Relaxed crystal structures

GeO (P212121), relaxed in r2SCAN+rVV10:
{"group": "P2_12_12_1", "cell": {"a": 4.551, "b": 4.938, "c": 10.575}, "sites": [["Ge", "4a", 0.1207, -0.0057, 0.4867], ["Ge", "4a", 0.2098, 0.7218, 0.7528], ["O", "4a", 0.0134, 0.5244, 0.1873], ["O", "4a", 0.2079, 0.6589, 0.9353]]}

Ba3GeO4 (Pmn21), relaxed in r2SCAN+rVV10:
{"group": "Pmn2_1", "cell": {"a": 10.863, "b": 5.396, "c": 5.405}, "sites": [["Ba", "2a", 0, 0.2561, 0], ["Ba", "4b", 0.2496, 0.2487, 0.5074], ["Ge", "2a", 0, 0.7336, 0.5218], ["O", "2a", 0, 0.4001, 0.4901], ["O", "2a", 0, 0.7656, 0.8549], ["O", "4b", 0.2358, 0.2564, 0.015]]}

BaGeO3 (P212121), relaxed in r2SCAN+rVV10:
{"group": "P2_12_12_1", "cell": {"a": 4.6, "b": 5.705, "c": 12.755}, "sites": [["Ba", "4a", 0.222, 0.183, 0.3605], ["Ge", "4a", 0.1694, 0.8061, 0.5766], ["O", "4a", 0.2177, 0.2886, 0.9481], ["O", "4a", 0.2348, 0.102, 0.5891], ["O", "4a", 0.2391, 0.6108, 0.6761]]}

BaGe4O9 (P321), relaxed in r2SCAN+rVV10:
{"group": "P321", "cell": {"a": 11.598, "c": 4.736}, "sites": [["Ba", "3e", 0.3321, 0, 0], ["Ge", "1a", 0, 0, 0], ["Ge", "2d", "1/3", "2/3", 0.1047], ["Ge", "3f", 0.8212, 0, 0.5], ["Ge", "6g", 0.1496, 0.6623, 0.5942], ["O", "3f", 0.5167, 0, 0.5], ["O", "6g", 0.0625, 0.1521, 0.2358], ["O", "6g", 0.1103, 0.7861, 0.6964], ["O", "6g", 0.1815, 0.5881, 0.8795], ["O", "6g", 0.2486, 0.5132, 0.3297]]}

Ba2GeO4 (Pna21), relaxed in r2SCAN+rVV10:
{"group": "Pna2_1", "cell": {"a": 15.14, "b": 5.942, "c": 10.393}, "sites": [["Ba", "4a", 0.0478, 0.2395, 0], ["Ba", "4a", 0.1234, 0.7379, 0.2252], ["Ba", "4a", 0.1267, 0.2336, 0.618], ["Ba", "4a", 0.2033, 0.7349, 0.8375], ["Ge", "4a", 0.0141, 0.2574, 0.3422], ["Ge", "4a", 0.2351, 0.7427, 0.5031], ["O", "4a", 0.0203, 0.985, 0.7608], ["O", "4a", 0.0327, 0.5012, 0.7716], ["O", "4a", 0.0343, 0.76, 0.9974], ["O", "4a", 0.1203, 0.7737, 0.4966], ["O", "4a", 0.1291, 0.2819, 0.3466], ["O", "4a", 0.2153, 0.2011, 0.8504], ["O", "4a", 0.2178, 0.4947, 0.0605], ["O", "4a", 0.2324, 0.0198, 0.1027]]}

Ba3GeO5 (I4/mcm), relaxed in r2SCAN+rVV10:
{"group": "I4/mcm", "cell": {"a": 7.269, "c": 11.6}, "sites": [["Ba", "4a", 0, 0, 0.25], ["Ba", "8h", 0.1804, 0.6804, 0], ["Ge", "4b", 0, 0.5, 0.25], ["O", "4c", 0, 0, 0], ["O", "16l", 0.1356, 0.6356, 0.3425]]}

Ba9Ge4O (I4/m), relaxed in r2SCAN+rVV10:
{"group": "I4/m", "cell": {"a": 13.366, "c": 5.565}, "sites": [["Ba", "2a", 0, 0, 0], ["Ba", "8h", 0.1205, 0.3549, 0], ["Ba", "8h", 0.3275, 0.6063, 0], ["Ge", "8h", 0.0994, 0.7562, 0], ["O", "2b", 0, 0, 0.5]]}
